Relaxed crystal structures

SrCu2(BO3)2 (I-42m), relaxed in r2SCAN+U:
{"group": "I-42m", "cell": {"a": 8.987, "c": 6.69}, "sites": [["Sr", "4c", 0, 0.5, 0], ["Cu", "8i", 0.1142, 0.1142, 0.2919], ["B", "8i", 0.2946, 0.2946, 0.238], ["O", "8i", 0.3996, 0.3996, 0.1941], ["O", "16j", 0.3277, 0.1456, 0.2582]]}

CuMnBO3 (P1), relaxed in r2SCAN+U:
{"group": "P1", "cell": {"a": 5.156, "b": 5.178, "c": 5.952, "alpha": 91.79, "beta": 91.38, "gamma": 118.82}, "sites": [["Cu", "1a", 0, 0, 0], ["Cu", "1a", 0.2608, 0.2419, 0.4532], ["Mn", "1a", 0.662, 0.2994, 0.8518], ["Mn", "1a", 0.9419, 0.5541, 0.3528], ["B", "1a", 0.3326, 0.6417, 0.9852], ["B", "1a", 0.6215, 0.9045, 0.4795], ["O", "1a", 0.053, 0.623, 0.0126], ["O", "1a", 0.3482, 0.3854, 0.9717], ["O", "1a", 0.3539, 0.6569, 0.4707], ["O", "1a", 0.5789, 0.9095, 0.9803], ["O", "1a", 0.6375, 0.1833, 0.5086], ["O", "1a", 0.8784, 0.8893, 0.4692]]}

Cu3MnScHfO6 (P6322), relaxed in r2SCAN+U:
{"group": "P6_322", "cell": {"a": 5.596, "c": 11.527}, "sites": [["Sc", "2b", 0, 0, 0.25], ["Mn", "2c", "1/3", "2/3", 0.25], ["Hf", "2d", "1/3", "2/3", 0.75], ["Cu", "6g", 0.3252, 0, 0], ["O", "12i", 0.337, 0.0166, 0.1595]]}

CuMgSiO4 (P42/m), relaxed in r2SCAN+U:
{"group": "P4_2/m", "cell": {"a": 4.325, "c": 9.241}, "sites": [["Cu", "2c", 0, 0.5, 0], ["Si", "2e", 0, 0, 0.25], ["Mg", "2f", 0.5, 0.5, 0.25], ["O", "8k", 0.1886, 0.2489, 0.1502]]}

Na2CuSiO4 (P42/m), relaxed in r2SCAN+U:
{"group": "P4_2/m", "cell": {"a": 4.634, "c": 9.205}, "sites": [["Cu", "2c", 0, 0.5, 0], ["Si", "2e", 0, 0, 0.25], ["Na", "2f", 0.5, 0.5, 0.25], ["Na", "2d", 0, 0.5, 0.5], ["O", "8k", 0.1585, 0.2399, 0.1465]]}

Cu2As2O7 (Fdd2), relaxed in r2SCAN+U:
{"group": "Fdd2", "cell": {"a": 20.38, "b": 8.171, "c": 6.362}, "sites": [["Cu", "16b", 0.1694, 0.351, 0.75], ["As", "16b", 0.1992, 0.4004, 0.2402], ["O", "16b", 0.2415, 0.5718, 0.269], ["O", "16b", 0.1458, 0.4178, 0.0348], ["O", "16b", 0.1615, 0.3205, 0.4495], ["O", "8a", 0.25, 0.25, 0.1361]]}

CuMoO4 (C2/c), relaxed in r2SCAN+U:
{"group": "C2/c", "cell": {"a": 8.976, "b": 4.902, "c": 9.077, "beta": 90.29}, "sites": [["Cu", "4d", 0.25, 0.25, 0.5], ["Mo", "4e", 0, 0.508, 0.25], ["O", "8f", 0.8539, 0.3008, 0.1822], ["O", "8f", 0.0673, 0.7153, 0.1056]]}

CaCu2(BO3)2 (I-42m), relaxed in r2SCAN+U:
{"group": "I-42m", "cell": {"a": 8.916, "c": 6.306}, "sites": [["Ca", "4c", 0, 0.5, 0], ["Cu", "8i", 0.1152, 0.1152, 0.2905], ["B", "8i", 0.2957, 0.2957, 0.2496], ["O", "8i", 0.401, 0.401, 0.2052], ["O", "16j", 0.3308, 0.1453, 0.2689]]}

LiCuAsO4 (P42/m), relaxed in r2SCAN+U:
{"group": "P4_2/m", "cell": {"a": 4.319, "c": 9.349}, "sites": [["Cu", "2c", 0, 0.5, 0], ["As", "2e", 0, 0, 0.25], ["Li", "2f", 0.5, 0.5, 0.25], ["O", "8k", 0.1995, 0.2526, 0.1466]]}
